Relaxed structures from a DFT study of SiMe3(OH) adsorbed on hydroxylated monoclinic ZrO2(-111), with 4.5 bridging OH per nm²

They can include metastable forms and reference structures, such as a clean host or a free molecule. Learned potentials proposed many of the starting structures, and made any amorphous part.

A slab (C3H22O79SiZr36), relaxed in r2SCAN+rVV10 with the first 45 atoms held:
141
Lattice="11.9703 0 0 -4.9808 11.1149 0 0 0 31" pbc="T T F"
H 0.136 2.003 5.001
H 6.455 5.707 5.001
H 0.808 9.414 5
H 7.439 2.711 5.131
H 1.79 6.416 5.131
H -3.862 10.115 5.135
O -0.314 2.757 5.399
O 6.005 6.461 5.4
O 0.357 10.167 5.4
O 7.946 3.331 5.665
O 2.297 7.037 5.664
O -3.355 10.739 5.665
O 10.665 0.424 6.316
O 5.014 4.129 6.315
O -0.636 7.834 6.316
O 4.149 0.677 6.63
O 8.146 0.699 6.563
Zr 9.684 2.355 6.648
O -1.501 4.382 6.631
O 2.496 4.404 6.561
Zr 4.033 6.059 6.648
O -3.155 8.109 6.562
O 4.819 8.087 6.63
Zr -1.617 9.764 6.647
Zr 3.741 2.632 7.046
Zr -1.91 6.337 7.046
Zr 4.411 10.042 7.046
Zr 6.226 0.108 7.101
Zr 0.575 3.813 7.1
Zr 6.894 7.518 7.101
O 1.75 2.014 7.175
O 8.07 5.719 7.178
O 2.42 9.424 7.178
Zr 0.501 0.4 7.405
Zr 6.821 4.106 7.405
Zr 1.17 7.811 7.405
O 5.89 2.14 7.743
O 0.24 5.845 7.743
O 6.559 9.55 7.743
O -0.659 2.231 8.026
O 5.661 5.936 8.027
O 0.011 9.641 8.027
O 8.57 3.07 8.241
O 2.919 6.775 8.241
O -2.731 10.48 8.24
O 3.799 3.019 8.978
O -1.86 6.702 8.993
O 4.47 10.428 8.989
O 6.685 0.186 9.309
O 1.025 3.905 9.313
O 7.356 7.598 9.326
O 0.238 0.312 9.544
O 6.568 4.024 9.545
O 0.911 7.725 9.543
Zr 5.564 2.028 9.837
Zr -0.094 5.738 9.846
Zr 6.229 9.443 9.853
O 4.252 0.462 10.019
O 4.917 7.878 10.012
O -1.406 4.165 10.053
Zr -0.274 2.335 10.166
Zr 6.04 6.042 10.174
Zr 0.387 9.745 10.169
Zr 8.618 3.542 10.283
Zr 2.97 7.267 10.256
Zr -2.679 10.961 10.252
O 9.748 1.726 10.438
O 4.091 5.441 10.413
O -1.565 9.13 10.405
Zr 8.424 0.157 10.578
Zr 2.775 3.872 10.567
Zr -2.877 7.565 10.596
O 1.798 1.874 10.849
O 8.1 5.556 10.916
O 2.451 9.287 10.883
O 7.297 1.988 11.086
O 1.652 5.707 11.106
O -3.999 9.405 11.111
O 4.547 2.91 11.413
O -1.103 6.605 11.445
O 5.208 10.301 11.453
O -0.19 2.813 12.19
O 6.086 6.538 12.201
O 0.434 10.194 12.195
O 3.34 7.372 12.394
O -2.297 11.067 12.386
O 8.96 3.62 12.506
O 8.1 0.052 12.687
O 2.457 3.754 12.664
O -3.219 7.463 12.694
Zr 1.559 1.766 12.998
Zr 7.828 5.474 13.049
Zr 2.187 9.186 13.026
O 0.257 0.181 13.219
O 6.578 3.873 13.348
Zr 2.139 5.794 13.313
O 0.941 7.582 13.293
Zr -3.551 9.498 13.324
Zr 7.731 2.032 13.354
Zr 4.583 3.256 13.353
Zr -1.06 6.976 13.387
Zr 5.26 10.716 13.395
O 5.753 1.445 13.71
Zr -1.234 3.579 13.79
O 0.205 5.188 13.834
O 4.182 5.23 13.789
Zr 4.966 7.266 13.79
O -1.477 8.919 13.811
Zr -0.686 10.956 13.779
O 9.797 1.573 13.893
O 6.502 8.926 13.882
O 3.313 1.776 14.132
O -2.332 5.462 14.083
O 3.994 9.191 14.109
O 0.508 2.536 14.708
O 6.701 6.309 14.781
O 1.072 10.005 14.764
O 3.01 6.855 15.033
O -2.675 10.563 15.019
H 7.206 6.979 15.255
H 1.593 10.633 15.278
H 1.849 0.206 15.402
O 7.872 2.406 15.436
H 0.991 3.023 15.379
H 2.551 7.607 15.425
H 7.139 2.894 15.824
H 9.108 2.955 15.806
O 10.052 3.456 15.922
H -0.073 5.887 16.293
H -1.641 6.718 16.385
C -0.967 6.032 16.906
H 7.805 5.15 17.093
Si -1.815 4.412 17.286
H -0.656 6.52 17.834
C 8.415 4.707 17.885
H 0.206 3.303 18.19
H 7.939 3.774 18.198
C -0.812 3.478 18.549
H 8.399 5.387 18.74
H 10.712 2.504 18.758
H -0.739 4.027 19.491

A slab (C3H22O79SiZr36), relaxed in r2SCAN+rVV10 with the first 45 atoms held:
141
Lattice="11.9703 0 0 -4.9808 11.1149 0 0 0 31" pbc="T T F"
H 0.136 2.003 5.001
H 6.455 5.707 5.001
H 0.808 9.414 5
H 7.439 2.711 5.131
H 1.79 6.416 5.131
H -3.862 10.115 5.135
O -0.314 2.757 5.399
O 6.005 6.461 5.4
O 0.357 10.167 5.4
O 7.946 3.331 5.665
O 2.297 7.037 5.664
O -3.355 10.739 5.665
O 10.665 0.424 6.316
O 5.014 4.129 6.315
O -0.636 7.834 6.316
O 4.149 0.677 6.63
O 8.146 0.699 6.563
Zr 9.684 2.355 6.648
O -1.501 4.382 6.631
O 2.496 4.404 6.561
Zr 4.033 6.059 6.648
O -3.155 8.109 6.562
O 4.819 8.087 6.63
Zr -1.617 9.764 6.647
Zr 3.741 2.632 7.046
Zr -1.91 6.337 7.046
Zr 4.411 10.042 7.046
Zr 6.226 0.108 7.101
Zr 0.575 3.813 7.1
Zr 6.894 7.518 7.101
O 1.75 2.014 7.175
O 8.07 5.719 7.178
O 2.42 9.424 7.178
Zr 0.501 0.4 7.405
Zr 6.821 4.106 7.405
Zr 1.17 7.811 7.405
O 5.89 2.14 7.743
O 0.24 5.845 7.743
O 6.559 9.55 7.743
O -0.659 2.231 8.026
O 5.661 5.936 8.027
O 0.011 9.641 8.027
O 8.57 3.07 8.241
O 2.919 6.775 8.241
O -2.731 10.48 8.24
O 3.799 3.021 8.981
O -1.859 6.701 8.993
O 4.469 10.434 8.989
O 6.683 0.19 9.31
O 1.028 3.905 9.312
O 7.356 7.596 9.325
O 0.239 0.31 9.543
O 6.567 4.025 9.544
O 0.91 7.723 9.545
Zr 5.563 2.031 9.845
Zr -0.093 5.734 9.846
Zr 6.224 9.444 9.854
O 4.25 0.461 10.022
O -1.406 4.164 10.05
O 4.917 7.879 10.009
Zr -0.27 2.333 10.152
Zr 6.04 6.041 10.174
Zr 0.389 9.746 10.165
Zr 8.616 3.539 10.286
Zr 2.97 7.27 10.254
Zr -2.678 10.956 10.251
O 9.752 1.729 10.441
O 4.091 5.444 10.412
O -1.565 9.123 10.403
Zr 8.42 0.166 10.583
Zr 2.782 3.87 10.576
Zr -2.879 7.561 10.593
O 1.802 1.869 10.846
O 8.102 5.553 10.917
O 2.452 9.296 10.878
O 7.299 1.993 11.087
O 1.654 5.706 11.11
O -4.003 9.398 11.111
O 4.544 2.915 11.425
O -1.109 6.589 11.45
O 5.202 10.302 11.454
O -0.179 2.82 12.17
O 6.099 6.55 12.195
O 0.431 10.184 12.189
O 3.335 7.389 12.387
O -2.303 11.054 12.382
O 8.964 3.631 12.521
O 8.1 0.066 12.695
O 2.45 3.75 12.676
O -3.215 7.455 12.696
Zr 1.562 1.758 12.992
Zr 2.187 9.192 13.021
Zr 7.829 5.478 13.052
O 0.254 0.18 13.209
O 6.58 3.873 13.329
Zr 2.139 5.8 13.308
O 0.94 7.582 13.291
Zr -3.557 9.493 13.322
Zr 7.713 2.038 13.405
Zr 4.579 3.261 13.377
Zr -1.061 6.975 13.388
Zr 5.255 10.726 13.395
O 5.737 1.43 13.674
Zr -1.218 3.577 13.745
O 4.184 5.254 13.728
O 0.199 5.195 13.839
Zr 4.966 7.281 13.776
O -1.478 8.914 13.812
Zr -0.69 10.947 13.766
O 9.808 1.586 13.906
O 6.496 8.93 13.878
O 3.303 1.755 14.119
O -2.34 5.469 14.145
O 3.99 9.201 14.112
O 0.487 2.525 14.694
O 6.684 6.302 14.777
O 1.069 9.993 14.752
O 3.035 6.852 15.027
O -2.686 10.554 15.017
H 7.188 6.939 15.294
H 1.591 10.595 15.294
H 1.838 0.197 15.4
H 0.936 3.015 15.387
H 2.581 7.601 15.43
O 7.736 2.294 15.479
H 5.391 4.327 15.743
H 4.432 2.794 15.899
H 9.218 2.882 15.853
O 10.043 3.459 15.915
H 9.7 4.343 16.099
C 5.184 3.446 16.359
Si 6.755 2.515 16.776
H 5.53 0.336 16.955
H 4.715 3.826 17.271
C 6.288 0.868 17.535
H 7.155 0.21 17.643
H 7.858 4.547 17.687
C 7.671 3.533 18.053
H 8.63 3.091 18.333
H 5.867 1.017 18.533
H 7.07 3.628 18.961
